Relaxed structures from a DFT study of Ga on Zr's site in HfZrO4 (P21)

They can include metastable forms and reference structures, such as a clean host or a free molecule. Learned potentials proposed many of the starting structures, and made any amorphous part.

A periodic cell (GaHf32O128Zr31, atomic moments summing to 0.9 μB), relaxed in r2SCAN:
192
Lattice="10.1016 -10.1551 -0.0009 -10.1016 -10.1551 0.0009 -10.097 0 -10.5312" pbc="T T T"
Hf -19.013 -10.165 -10.375
Hf -13.961 -10.166 -10.366
Hf -3.873 -10.154 -10.363
Hf -8.924 -10.146 -10.366
Hf -13.972 -5.073 -10.356
Hf -8.924 -5.072 -10.357
Hf -8.926 -15.251 -10.309
Hf -13.969 -15.227 -10.349
O -12.94 -11.958 -9.835
O -2.849 -11.955 -9.836
O -7.895 -11.93 -9.837
O -12.95 -6.873 -9.827
O -7.894 -6.874 -9.836
O -2.827 -6.861 -9.827
O -7.888 -1.801 -9.835
O -7.835 -17.046 -9.742
O -0.184 -8.911 -9.368
O -10.298 -13.981 -9.333
O -5.245 -13.959 -9.329
O -15.329 -8.892 -9.342
O -10.291 -8.877 -9.337
O -5.248 -8.882 -9.344
O -10.296 -3.802 -9.33
O -5.244 -3.807 -9.333
O -5.233 -16.504 -9.104
O -15.317 -11.433 -9.13
O -10.285 -11.42 -9.137
O -5.227 -11.421 -9.124
O -0.178 -11.426 -9.135
O -10.283 -6.341 -9.113
O -5.228 -6.344 -9.127
O -10.197 -16.56 -9.038
O -7.938 -19.619 -8.617
O -12.986 -14.533 -8.602
O -7.923 -14.463 -8.623
O -2.892 -14.521 -8.608
O -12.983 -9.438 -8.617
O -7.943 -9.444 -8.61
O -2.888 -9.441 -8.62
O -7.946 -4.371 -8.603
Ga -8.94 -17.946 -8.201
Zr -13.951 -12.704 -8.058
Zr -8.921 -12.662 -8.065
Zr -3.85 -12.673 -8.059
Zr -13.962 -7.611 -8.064
Zr -8.913 -7.601 -8.064
Zr -3.87 -7.605 -8.063
Zr -8.918 -2.524 -8.069
Zr -6.247 -15.188 -7.757
Zr -16.342 -10.164 -7.752
Zr -11.249 -15.266 -7.718
Zr -11.278 -10.136 -7.736
Zr -6.231 -10.142 -7.736
Zr -1.155 -10.102 -7.749
Zr -11.282 -5.053 -7.726
Zr -6.233 -5.067 -7.729
O -7.446 -17.059 -7.247
O -12.259 -11.958 -7.188
O -7.207 -11.976 -7.188
O -2.144 -11.975 -7.196
O -12.278 -6.884 -7.175
O -7.21 -6.907 -7.183
O -2.192 -6.911 -7.182
O -7.204 -1.842 -7.193
O -4.872 -13.962 -6.681
O -9.913 -13.92 -6.677
O -14.978 -8.883 -6.689
O -9.923 -8.864 -6.671
O -4.863 -8.883 -6.672
O 0.217 -8.773 -6.743
O -9.921 -3.783 -6.664
O -4.881 -3.804 -6.67
O -4.952 -16.507 -6.47
O -14.952 -11.425 -6.462
O -9.904 -11.395 -6.469
O -4.849 -11.42 -6.465
O 0.202 -11.376 -6.478
O -9.913 -6.328 -6.453
O -4.864 -6.339 -6.452
O 0.041 -6.223 -6.318
O -7.255 -14.493 -5.985
O -2.211 -14.476 -5.966
O -12.306 -9.397 -5.974
O -7.251 -9.406 -5.968
O -2.173 -9.425 -5.98
O 2.879 -9.438 -5.969
O -7.257 -4.334 -5.961
O -2.224 -4.293 -5.972
Hf -6.211 -17.821 -5.424
Hf -11.277 -12.684 -5.445
Hf -6.222 -12.688 -5.44
Hf -1.167 -12.669 -5.443
Hf -11.273 -7.605 -5.431
Hf -6.222 -7.61 -5.429
Hf -1.167 -7.598 -5.438
Hf -6.224 -2.533 -5.433
Hf -8.948 -15.204 -5.102
Hf -3.889 -15.238 -5.105
Hf -13.97 -10.162 -5.104
Hf -8.925 -10.145 -5.097
Hf -3.861 -10.147 -5.107
Hf 1.183 -10.123 -5.122
Hf -8.927 -5.068 -5.086
Hf -3.872 -5.066 -5.097
O -2.86 -17.028 -4.576
O -7.896 -11.95 -4.568
O -2.844 -11.947 -4.567
O 2.2 -11.939 -4.571
O -2.843 -6.854 -4.556
O 2.21 -6.87 -4.649
O -2.844 -1.784 -4.559
O -7.896 -6.868 -4.55
O -5.243 -13.96 -4.078
O -0.2 -13.95 -4.067
O -10.295 -8.875 -4.072
O -5.237 -8.881 -4.073
O -0.18 -8.871 -4.089
O 4.864 -8.88 -4.075
O -5.246 -3.798 -4.063
O -0.205 -3.793 -4.064
O -5.23 -16.504 -3.857
O -10.275 -11.413 -3.864
O -5.224 -11.422 -3.867
O -0.177 -11.408 -3.875
O 4.872 -11.415 -3.861
O -0.179 -16.494 -3.845
O -5.24 -6.342 -3.844
O -0.151 -6.341 -3.796
O -2.897 -14.536 -3.351
O -2.882 -9.438 -3.356
O 2.173 -9.432 -3.36
O -2.893 -19.596 -3.349
O -7.938 -14.52 -3.337
O 2.158 -14.517 -3.339
O -7.937 -9.435 -3.345
O -2.898 -4.365 -3.334
Zr -3.858 -17.755 -2.788
Zr -8.917 -12.684 -2.799
Zr -3.86 -12.689 -2.803
Zr 1.178 -12.678 -2.803
Zr -8.923 -7.607 -2.79
Zr -3.86 -7.599 -2.804
Zr 1.183 -7.61 -2.792
Zr -3.869 -2.528 -2.794
Zr -6.23 -15.217 -2.471
Zr -1.185 -15.219 -2.457
Zr 3.863 -10.152 -2.468
Zr -11.289 -10.146 -2.471
Zr -6.226 -10.147 -2.475
Zr -1.18 -10.144 -2.481
Zr -6.241 -5.062 -2.453
Zr -1.184 -5.067 -2.462
O -2.148 -17.064 -1.923
O -7.206 -11.982 -1.924
O -2.15 -11.986 -1.929
O 2.891 -11.989 -1.924
O -7.233 -6.895 -1.874
O -2.16 -6.905 -1.913
O 2.896 -6.904 -1.946
O -2.158 -1.83 -1.921
O -4.868 -13.957 -1.407
O 0.185 -13.961 -1.4
O -9.923 -8.885 -1.418
O -4.861 -8.885 -1.413
O 0.18 -8.875 -1.418
O 5.227 -8.883 -1.413
O -4.875 -3.804 -1.397
O 0.181 -3.804 -1.401
O -4.853 -16.496 -1.194
O 0.196 -16.503 -1.152
O -9.905 -11.424 -1.206
O -4.85 -11.421 -1.206
O 0.197 -11.414 -1.206
O 5.24 -11.421 -1.195
O -4.853 -6.343 -1.189
O 0.193 -6.343 -1.174
O -2.205 -14.485 -0.706
O 2.842 -14.5 -0.684
O -7.248 -9.406 -0.71
O -2.196 -9.416 -0.706
O 2.841 -9.403 -0.711
O 7.896 -9.41 -0.708
O -2.205 -4.333 -0.692
O 2.851 -4.338 -0.698
Hf -6.215 -12.696 -0.172
Hf -1.166 -12.697 -0.174
Hf 3.868 -12.692 -0.166
Hf -6.19 -7.632 -0.168
Hf -1.177 -7.611 -0.167
Hf 3.879 -7.609 -0.175
Hf -1.173 -2.532 -0.167
Hf -1.166 -17.778 -0.149

A periodic cell (GaHf32O128Zr31, charge -3), relaxed in r2SCAN:
192
Lattice="10.1016 -10.1551 -0.0009 -10.1016 -10.1551 0.0009 -10.097 0 -10.5312" pbc="T T T"
Hf -13.948 -15.255 -10.353
Hf -8.922 -10.135 -10.357
Hf -3.867 -10.15 -10.356
Hf -13.97 -5.067 -10.353
Hf -8.911 -5.068 -10.352
Hf -8.931 -15.253 -10.343
Hf -19.053 -10.153 -10.329
Hf -13.984 -10.15 -10.345
O -7.778 -16.867 -9.967
O -2.927 -6.96 -9.877
O -7.944 -1.942 -9.898
O -12.941 -11.954 -9.829
O -2.852 -11.965 -9.848
O -7.881 -11.914 -9.836
O -12.923 -6.864 -9.816
O -7.896 -6.889 -9.837
O -10.52 -16.339 -9.384
O -5.218 -13.944 -9.358
O -0.312 -8.983 -9.405
O -10.261 -13.88 -9.314
O -15.355 -8.875 -9.312
O -10.294 -8.862 -9.318
O -5.266 -8.891 -9.336
O -10.293 -3.82 -9.328
O -5.228 -3.818 -9.335
O -5.166 -16.478 -9.128
O -0.194 -11.464 -9.129
O -15.326 -11.438 -9.129
O -10.274 -11.38 -9.131
O -5.228 -11.422 -9.118
O -10.263 -6.34 -9.119
O -5.243 -6.349 -9.127
O -7.939 -19.942 -8.621
O -12.98 -14.553 -8.604
O -7.916 -14.473 -8.619
O -2.877 -14.516 -8.6
O -2.921 -9.486 -8.597
O -12.993 -9.445 -8.604
O -7.946 -9.441 -8.603
O -7.943 -4.41 -8.59
Zr -13.947 -12.706 -8.061
Zr -8.918 -12.666 -8.071
Zr -3.855 -12.676 -8.064
Zr -8.906 -7.598 -8.059
Zr -3.857 -7.631 -8.073
Zr -8.896 -2.518 -8.078
Ga -8.785 -17.772 -7.991
Zr -13.967 -7.594 -8.042
Zr -11.225 -15.283 -7.745
Zr -6.241 -15.243 -7.728
Zr -16.34 -10.165 -7.711
Zr -11.28 -10.126 -7.729
Zr -6.234 -10.146 -7.735
Zr -1.133 -10.099 -7.733
Zr -11.27 -5.066 -7.738
Zr -6.219 -5.071 -7.731
O -6.981 -17.022 -7.155
O -12.253 -11.962 -7.196
O -7.204 -11.97 -7.179
O -2.144 -11.984 -7.192
O -12.216 -6.926 -7.199
O -7.192 -6.915 -7.194
O -2.165 -6.939 -7.215
O -7.156 -1.91 -7.2
O -9.9 -13.928 -6.674
O -4.861 -13.945 -6.665
O -9.907 -8.873 -6.666
O -4.899 -8.878 -6.67
O -9.905 -3.81 -6.677
O -4.867 -3.809 -6.672
O -14.935 -8.877 -6.639
O -14.936 -11.43 -6.456
O -9.908 -11.401 -6.467
O -4.854 -11.413 -6.461
O 0.234 -11.447 -6.483
O 0.105 -8.952 -6.506
O -9.887 -6.338 -6.472
O -4.844 -6.342 -6.465
O -4.716 -16.484 -6.446
O -0.013 -6.207 -6.266
O -7.251 -14.477 -5.951
O -2.178 -14.489 -5.964
O -12.288 -9.409 -5.959
O -7.256 -9.41 -5.961
O -2.278 -9.403 -5.985
O 2.871 -9.425 -5.951
O -7.231 -4.361 -5.952
O -2.232 -4.28 -5.985
Hf -11.274 -12.696 -5.452
Hf -1.161 -12.678 -5.454
Hf -6.199 -17.749 -5.446
Hf -6.224 -12.694 -5.439
Hf -11.261 -7.605 -5.435
Hf -6.216 -7.606 -5.436
Hf -1.17 -7.633 -5.418
Hf -6.22 -2.541 -5.434
Hf -8.936 -15.224 -5.078
Hf -3.856 -15.211 -5.09
Hf -8.926 -10.152 -5.093
Hf -3.888 -10.152 -5.094
Hf -13.976 -10.142 -5.097
Hf 1.151 -10.12 -5.104
Hf -8.925 -5.067 -5.106
Hf -3.861 -5.068 -5.104
O -7.903 -11.957 -4.567
O -2.849 -11.957 -4.571
O 2.203 -11.966 -4.576
O -7.905 -6.877 -4.589
O -2.849 -6.858 -4.552
O 2.2 -6.875 -4.571
O -2.838 -1.788 -4.562
O -2.818 -17.017 -4.547
O -5.238 -13.95 -4.062
O -0.187 -13.947 -4.077
O -10.286 -8.874 -4.071
O -5.251 -8.872 -4.06
O -5.234 -3.801 -4.067
O -0.202 -3.797 -4.06
O -0.218 -8.866 -3.985
O 4.874 -8.88 -4.048
O -5.214 -16.492 -3.862
O -0.175 -16.488 -3.89
O -10.279 -11.416 -3.862
O -5.237 -11.419 -3.851
O -0.183 -11.407 -3.872
O 4.877 -11.416 -3.862
O -5.226 -6.333 -3.875
O -0.152 -6.343 -3.764
O -2.879 -19.591 -3.358
O 2.159 -14.523 -3.355
O -7.94 -14.512 -3.317
O -2.876 -14.508 -3.336
O -7.943 -9.468 -3.342
O -2.898 -9.445 -3.336
O 2.157 -9.442 -3.344
O -2.885 -4.37 -3.338
Zr -3.848 -17.759 -2.791
Zr -8.917 -12.673 -2.793
Zr -3.86 -12.675 -2.793
Zr 1.191 -12.677 -2.807
Zr -8.902 -7.599 -2.804
Zr -3.87 -7.596 -2.799
Zr 1.194 -7.605 -2.776
Zr -3.857 -2.525 -2.8
Zr -6.222 -15.219 -2.471
Zr -1.162 -15.223 -2.47
Zr -11.283 -10.138 -2.458
Zr -1.182 -10.131 -2.453
Zr 3.871 -10.131 -2.474
Zr -6.236 -5.064 -2.467
Zr -1.176 -5.066 -2.454
Zr -6.237 -10.135 -2.446
O -7.144 -6.942 -2.003
O -2.145 -17.04 -1.919
O -7.196 -11.99 -1.929
O -2.155 -11.972 -1.924
O 2.895 -11.96 -1.938
O -2.158 -6.912 -1.91
O 2.909 -6.903 -1.925
O -2.146 -1.848 -1.927
O -4.861 -13.958 -1.408
O 0.164 -13.945 -1.416
O -9.927 -8.872 -1.422
O -4.848 -8.888 -1.399
O 0.188 -8.876 -1.373
O 5.227 -8.872 -1.405
O -4.857 -3.799 -1.414
O 0.197 -3.802 -1.396
O 0.268 -16.496 -1.292
O -4.85 -16.489 -1.209
O -9.909 -11.418 -1.204
O -4.851 -11.417 -1.192
O 0.203 -11.41 -1.201
O 5.245 -11.414 -1.203
O -4.838 -6.329 -1.204
O 0.198 -6.339 -1.163
O 2.83 -14.428 -0.755
O -2.204 -14.475 -0.702
O -7.265 -9.396 -0.698
O -2.199 -9.414 -0.685
O 2.846 -9.397 -0.708
O 7.86 -9.434 -0.749
O 2.879 -4.373 -0.692
O -2.186 -4.34 -0.688
Hf -1.141 -17.755 -0.161
Hf -6.218 -12.711 -0.169
Hf -1.162 -12.689 -0.168
Hf 3.874 -12.692 -0.178
Hf -6.217 -7.597 -0.172
Hf -1.171 -7.605 -0.154
Hf 3.891 -7.605 -0.169
Hf -1.163 -2.534 -0.158

A periodic cell (GaHf32O128Zr31, charge -2, atomic moments summing to 0.8 μB), relaxed in r2SCAN:
192
Lattice="10.1016 -10.1551 -0.0009 -10.1016 -10.1551 0.0009 -10.097 0 -10.5312" pbc="T T T"
Hf -13.959 -15.239 -10.353
Hf -13.975 -10.147 -10.356
Hf -8.923 -10.136 -10.36
Hf -3.865 -10.147 -10.355
Hf -13.978 -5.066 -10.357
Hf -8.918 -5.065 -10.357
Hf -8.943 -15.265 -10.327
Hf -19.042 -10.134 -10.345
O -7.868 -16.992 -9.857
O -2.906 -6.925 -9.866
O -2.851 -11.959 -9.839
O -12.937 -11.948 -9.832
O -7.886 -11.922 -9.835
O -12.936 -6.863 -9.821
O -7.897 -6.873 -9.832
O -7.902 -1.821 -9.841
O -0.242 -8.924 -9.37
O -10.453 -16.388 -9.301
O -5.236 -13.955 -9.341
O -10.266 -13.9 -9.323
O -15.339 -8.874 -9.327
O -10.291 -8.861 -9.324
O -5.258 -8.885 -9.334
O -10.293 -3.803 -9.33
O -5.237 -3.805 -9.336
O -5.202 -16.489 -9.127
O -15.315 -11.426 -9.121
O -10.277 -11.385 -9.132
O -5.226 -11.422 -9.119
O -0.176 -11.433 -9.124
O -10.274 -6.332 -9.119
O -5.243 -6.341 -9.126
O -7.916 -19.678 -8.617
O -12.981 -14.541 -8.607
O -7.931 -14.493 -8.609
O -2.886 -14.518 -8.605
O -2.9 -9.46 -8.602
O -12.987 -9.437 -8.609
O -7.943 -9.437 -8.605
O -7.942 -4.376 -8.601
Ga -8.678 -17.898 -8.075
Zr -13.944 -12.704 -8.061
Zr -8.921 -12.664 -8.071
Zr -3.857 -12.678 -8.056
Zr -13.967 -7.597 -8.055
Zr -8.911 -7.594 -8.061
Zr -3.861 -7.615 -8.072
Zr -8.909 -2.52 -8.066
Zr -11.229 -15.27 -7.743
Zr -6.259 -15.253 -7.729
Zr -16.318 -10.152 -7.722
Zr -11.279 -10.126 -7.729
Zr -6.231 -10.146 -7.734
Zr -1.129 -10.084 -7.733
Zr -11.281 -5.058 -7.732
Zr -6.224 -5.063 -7.733
O -7.114 -17.088 -7.187
O -12.254 -11.958 -7.193
O -7.207 -11.974 -7.183
O -2.146 -11.975 -7.194
O -12.244 -6.905 -7.189
O -7.202 -6.904 -7.187
O -2.172 -6.923 -7.203
O -7.186 -1.849 -7.196
O -4.874 -13.959 -6.672
O -9.906 -13.92 -6.673
O -14.946 -8.883 -6.66
O -9.914 -8.864 -6.665
O -4.88 -8.878 -6.67
O -9.917 -3.798 -6.671
O -4.875 -3.802 -6.673
O 0.192 -8.881 -6.597
O -4.813 -16.496 -6.453
O -14.941 -11.425 -6.456
O -9.906 -11.394 -6.465
O -4.852 -11.415 -6.459
O 0.218 -11.418 -6.476
O -9.898 -6.33 -6.468
O -4.855 -6.336 -6.462
O 0.047 -6.225 -6.331
O -7.253 -14.49 -5.957
O -2.198 -14.481 -5.966
O -12.295 -9.401 -5.96
O -7.254 -9.404 -5.965
O -2.218 -9.408 -5.977
O 2.881 -9.437 -5.951
O -7.248 -4.335 -5.964
O -2.226 -4.285 -5.978
Hf -1.171 -12.671 -5.451
Hf -6.228 -17.765 -5.444
Hf -11.275 -12.686 -5.447
Hf -6.223 -12.693 -5.44
Hf -11.27 -7.599 -5.432
Hf -6.217 -7.604 -5.432
Hf -1.152 -7.608 -5.44
Hf -6.224 -2.53 -5.432
Hf -8.945 -15.222 -5.09
Hf -3.876 -15.219 -5.096
Hf -13.976 -10.143 -5.092
Hf -8.926 -10.146 -5.092
Hf -3.872 -10.145 -5.101
Hf 1.159 -10.114 -5.109
Hf -8.928 -5.061 -5.097
Hf -3.863 -5.067 -5.103
O -2.841 -17.019 -4.559
O 2.2 -11.953 -4.572
O -7.898 -11.95 -4.566
O -2.849 -11.948 -4.568
O -7.9 -6.865 -4.575
O -2.841 -6.858 -4.559
O 2.196 -6.874 -4.567
O -2.841 -1.784 -4.559
O -5.243 -13.948 -4.066
O -0.195 -13.942 -4.074
O -10.292 -8.869 -4.067
O -5.244 -8.873 -4.066
O 4.865 -8.874 -4.061
O -5.24 -3.796 -4.069
O -0.203 -3.792 -4.061
O -0.207 -8.863 -4.028
O -5.226 -16.489 -3.858
O -0.182 -16.485 -3.883
O -10.278 -11.409 -3.859
O -5.23 -11.415 -3.856
O -0.182 -11.404 -3.872
O 4.873 -11.412 -3.86
O -5.232 -6.333 -3.863
O -0.164 -6.336 -3.795
O -2.886 -19.59 -3.348
O -7.944 -14.51 -3.323
O -2.888 -14.514 -3.342
O 2.156 -14.519 -3.349
O -7.941 -9.447 -3.344
O -2.896 -9.443 -3.34
O 2.159 -9.437 -3.344
O -2.894 -4.363 -3.336
Zr -3.86 -17.753 -2.789
Zr -8.917 -12.672 -2.794
Zr -3.863 -12.677 -2.795
Zr 1.186 -12.674 -2.805
Zr -8.915 -7.593 -2.802
Zr -3.866 -7.593 -2.803
Zr 1.188 -7.6 -2.783
Zr -3.865 -2.52 -2.797
Zr -6.231 -15.213 -2.469
Zr -1.173 -15.218 -2.467
Zr -11.286 -10.135 -2.456
Zr -6.233 -10.135 -2.459
Zr -1.18 -10.128 -2.466
Zr 3.869 -10.136 -2.471
Zr -6.239 -5.059 -2.459
Zr -1.183 -5.059 -2.458
O -2.151 -17.045 -1.921
O -7.202 -11.982 -1.922
O -2.153 -11.972 -1.927
O 2.894 -11.976 -1.929
O -7.182 -6.917 -1.949
O -2.161 -6.902 -1.911
O 2.897 -6.894 -1.918
O -2.152 -1.835 -1.923
O -4.868 -13.953 -1.405
O 0.173 -13.949 -1.409
O -9.92 -8.871 -1.409
O -4.859 -8.879 -1.405
O 0.183 -8.872 -1.387
O 5.227 -8.872 -1.405
O -4.865 -3.797 -1.407
O 0.186 -3.796 -1.398
O 0.241 -16.494 -1.261
O -4.858 -16.485 -1.202
O -9.905 -11.411 -1.195
O -4.852 -11.413 -1.194
O 0.199 -11.407 -1.203
O 5.243 -11.414 -1.195
O -4.851 -6.333 -1.197
O 0.194 -6.333 -1.174
O -2.204 -14.477 -0.704
O 2.84 -14.48 -0.712
O -7.257 -9.402 -0.704
O -2.199 -9.407 -0.694
O 2.846 -9.397 -0.705
O 7.883 -9.424 -0.721
O -2.196 -4.33 -0.69
O 2.858 -4.335 -0.692
Hf -6.22 -12.688 -0.164
Hf -1.163 -12.687 -0.17
Hf 3.872 -12.698 -0.17
Hf -6.234 -7.603 -0.164
Hf -1.174 -7.603 -0.162
Hf 3.885 -7.603 -0.17
Hf -1.17 -2.525 -0.162
Hf -1.144 -17.744 -0.147

A periodic cell (GaHf16O64Zr15, charge +1), relaxed in r2SCAN:
96
Lattice="-0.0046 0 10.5321 10.0993 0 5.2652 -0.0023 10.1551 5.266" pbc="T T T"
O 2.165 0.583 1.897
Ga 1.437 2.267 2.421
O 0.333 3.839 2.768
O 2.913 3.136 3.324
O 0.25 1.334 3.823
O 5.261 1.255 3.864
O 0.166 6.37 3.882
O 0.094 3.86 4.226
O 7.879 0.644 4.49
O 2.822 5.826 4.532
O 2.882 0.705 4.561
Hf 3.849 2.525 5.074
Hf 1.189 0 5.388
Hf 1.21 5.16 5.518
O 2.158 8.34 5.917
O 2.227 3.34 5.987
O 7.39 3.393 6.01
O 9.977 1.452 6.431
O 4.825 6.356 6.432
O 4.865 1.272 6.465
O 4.908 3.807 6.665
O 2.171 0.756 7.141
O 7.273 0.791 7.106
O 2.167 5.846 7.198
O 7.154 5.832 7.154
Zr 1.188 2.52 7.718
Zr 6.239 2.554 7.731
Zr 6.208 7.643 7.706
Zr 1.174 7.691 7.724
Zr 3.867 0.016 8.037
Zr 8.97 0.086 8.036
Zr 3.888 5.096 8.035
Zr 8.777 5.178 8.141
Zr 3.889 10.147 8.066
O 7.907 3.301 8.641
O 2.906 8.312 8.595
O 7.951 8.27 8.569
O 2.798 3.329 8.658
O 0.135 1.251 9.042
O 5.217 1.283 9.115
O 5.229 6.347 9.1
O 0.205 6.355 9.118
O 5.198 3.812 9.325
O 0.191 8.916 9.296
O 5.251 8.88 9.314
O 0.051 3.817 9.544
O 2.812 0.791 9.783
O 7.883 0.751 9.773
O 2.875 5.832 9.81
O 7.859 5.871 9.848
Hf 8.852 2.468 10.38
Hf 3.822 2.559 10.364
Hf 3.883 7.623 10.362
Hf 8.932 7.662 10.364
Hf 1.15 0.036 10.647
Hf 6.195 0.001 10.674
Hf 1.272 5.086 10.668
Hf 6.187 5.078 10.701
Hf 6.194 10.131 10.707
O 7.216 3.276 11.219
O 2.204 8.364 11.211
O 7.24 8.36 11.23
O 2.109 3.273 11.292
O 9.891 1.223 11.687
O 4.82 1.276 11.713
O 4.86 6.347 11.712
O 9.886 6.394 11.755
O 4.829 3.81 11.911
O 4.874 8.885 11.93
O 9.897 8.975 11.89
O 9.934 3.81 11.965
O 7.2 0.723 12.398
O 2.205 5.849 12.401
O 7.203 5.761 12.449
Zr 6.18 2.54 12.972
Zr 1.19 7.591 12.994
Zr 6.255 7.602 13.005
Zr 3.817 5.034 13.323
Zr 8.901 5.08 13.359
O 7.892 3.227 13.831
O 2.861 8.362 13.857
O 7.954 8.362 13.856
O 5.189 6.335 14.367
O 5.234 3.797 14.602
O 0.181 8.906 14.565
O 5.227 8.889 14.575
O 7.844 5.879 15.047
Hf 8.797 2.388 15.524
Hf 3.849 7.625 15.595
Hf 8.922 7.6 15.593
Hf 6.197 5.098 15.934
O 7.261 8.39 16.482
O 9.86 6.156 16.976
O 9.922 8.801 17.159
O 4.852 8.895 17.164
Zr 8.897 10.094 18.505

A periodic cell (GaHf16O64Zr15, charge +1), relaxed in r2SCAN:
96
Lattice="-0.0046 0 10.5321 10.0993 0 5.2652 -0.0023 10.1551 5.266" pbc="T T T"
O 2.26 0.635 1.783
Ga 1.093 2.764 2.764
O 2.774 3.345 3.415
O 0.255 1.385 3.801
O 0.167 6.371 3.838
O 5.281 1.289 3.879
O 0.126 3.88 4.168
O 7.906 0.745 4.541
O 2.878 0.764 4.519
O 2.819 5.872 4.562
Hf 3.85 2.559 5.083
Hf 1.191 0.045 5.401
Hf 6.254 0.011 5.45
Hf 1.172 5.114 5.459
O 7.306 3.331 5.978
O 2.194 8.374 5.95
O 2.237 3.333 6.064
O 9.804 1.213 6.429
O 4.852 1.284 6.459
O 4.84 6.346 6.455
O 4.859 3.808 6.668
O 7.183 0.719 7.191
O 2.175 0.754 7.154
O 2.146 5.812 7.215
O 7.192 5.769 7.185
Zr 1.172 2.572 7.737
Zr 6.248 2.569 7.705
Zr 6.248 7.588 7.734
Zr 1.198 7.667 7.698
Zr 8.961 0.077 8.011
Zr 3.841 5.073 8.081
Zr 8.917 5.08 8.063
Zr 4.004 10.14 8.115
O 7.966 3.242 8.586
O 7.949 8.34 8.585
O 2.893 8.383 8.603
O 2.776 3.29 8.872
O 0.187 1.301 9.11
O 5.251 1.282 9.143
O 5.183 6.341 9.117
O 0.156 6.413 9.127
O 5.249 3.794 9.297
O 5.268 8.886 9.328
O 0.2 8.966 9.288
O 0.172 3.857 9.396
O 2.895 0.644 9.757
O 7.948 0.741 9.822
O 2.804 5.843 9.839
O 7.86 5.839 9.802
Hf 3.966 2.395 10.323
Hf 8.922 7.629 10.342
Hf 8.902 2.555 10.38
Hf 3.86 7.62 10.364
Hf 1.123 0.047 10.638
Hf 6.185 5.086 10.68
Hf 1.043 5.253 10.652
O 7.202 3.293 11.218
O 2.186 8.376 11.21
O 7.256 8.357 11.223
O 9.925 1.302 11.707
O 4.837 6.346 11.721
O 9.887 6.362 11.723
O 4.897 1.222 11.756
O 2.178 2.017 11.753
O 4.73 3.775 11.884
O 4.873 8.875 11.909
O 9.931 8.895 11.901
O 0.087 3.818 11.994
O 9.905 3.82 11.987
O 7.233 0.75 12.429
O 2.128 5.765 12.393
O 7.173 5.76 12.442
Zr 6.224 2.581 12.99
Zr 1.171 7.648 12.991
Zr 6.232 7.624 12.996
Zr 8.912 0.025 13.303
Zr 3.814 5.107 13.345
Zr 8.876 5.101 13.331
Zr 3.864 10.141 13.283
O 2.904 8.292 13.826
O 7.938 8.359 13.847
O 7.926 3.259 13.878
O 5.214 6.357 14.39
O 5.206 3.82 14.576
O 0.199 8.91 14.565
O 5.253 8.898 14.582
O 7.873 5.868 15.083
Hf 3.872 7.643 15.623
Hf 8.908 7.7 15.581
Hf 8.945 2.525 15.653
Hf 6.206 5.098 15.952
Hf 6.269 10.132 15.957
O 7.253 8.368 16.502
O 9.828 6.4 16.986
O 4.896 8.868 17.205
O 9.925 8.926 17.166

A periodic cell (GaHf16O64Zr15, charge +1), relaxed in r2SCAN:
96
Lattice="-0.0046 0 10.5321 10.0993 0 5.2652 -0.0023 10.1551 5.266" pbc="T T T"
Ga 1.072 2.771 2.572
O 2.772 3.241 3.366
O 0.262 1.378 3.757
O 5.287 1.261 3.919
O 0.183 6.389 3.879
O 0.146 3.882 4.116
O 2.84 0.693 4.421
O 7.942 0.706 4.586
O 2.828 5.895 4.584
Hf 3.826 2.52 5.08
Hf 1.177 0.036 5.416
Hf 6.245 0.019 5.479
Hf 1.168 5.108 5.451
O 2.198 3.306 5.99
O 7.228 3.259 5.976
O 2.264 8.559 6.028
O 4.829 1.26 6.481
O 10.034 1.305 6.459
O 4.879 6.319 6.452
O 4.848 3.798 6.697
O 2.201 9.739 6.952
O 2.177 0.748 7.14
O 7.238 0.74 7.186
O 2.166 5.849 7.196
O 7.205 5.765 7.182
Zr 1.175 2.577 7.721
Zr 6.263 7.562 7.729
Zr 6.201 2.557 7.765
Zr 1.154 7.652 7.798
Zr 8.975 0.062 8.028
Zr 3.856 0.009 8.068
Zr 3.842 5.092 8.085
Zr 8.919 5.112 8.086
Zr 4.024 10.036 8.156
O 7.899 3.28 8.626
O 2.985 8.139 8.639
O 7.945 8.314 8.588
O 2.84 3.279 8.658
O 0.116 1.3 9.051
O 5.239 6.327 9.141
O 0.193 6.374 9.144
O 5.206 1.254 9.165
O 0.219 8.94 9.308
O 5.278 8.874 9.341
O 0.162 3.819 9.375
O 5.213 3.792 9.361
O 7.93 0.741 9.816
O 2.773 0.79 9.831
O 7.886 5.831 9.848
O 2.86 5.74 9.904
Hf 8.919 2.565 10.341
Hf 3.816 2.549 10.407
Hf 3.875 7.56 10.411
Hf 8.91 7.62 10.366
Hf 1.019 0.081 10.521
Hf 6.229 0.019 10.694
Hf 6.216 5.055 10.706
Hf 1.167 5.03 10.758
O 7.228 8.349 11.226
O 2.218 8.389 11.247
O 7.237 3.255 11.252
O 2.154 3.212 11.351
O 9.899 1.284 11.681
O 4.759 1.231 11.792
O 4.863 6.315 11.755
O 9.921 6.384 11.75
O 9.881 8.899 11.858
O 4.852 3.791 11.959
O 9.906 3.829 11.967
O 4.87 8.878 11.956
O 7.159 0.72 12.451
O 2.144 5.812 12.478
O 7.216 5.774 12.457
Zr 6.211 2.559 13.018
Zr 1.18 7.635 12.981
Zr 6.272 7.613 12.989
Zr 8.867 0.002 13.268
Zr 3.809 5.04 13.336
Zr 8.912 5.095 13.355
O 7.985 8.332 13.849
O 7.893 3.273 13.92
O 2.861 8.363 13.956
O 5.224 6.334 14.391
O 0.167 8.902 14.54
O 5.159 3.797 14.617
O 5.29 8.881 14.579
O 7.883 5.842 15.11
Hf 4.013 7.577 15.576
Hf 8.926 7.636 15.618
Hf 8.912 2.547 15.661
Hf 6.225 5.032 15.97
O 7.27 8.386 16.497
O 9.9 6.362 17.002
O 4.896 8.835 17.176
O 9.926 8.907 17.167
O 9.893 3.813 17.267
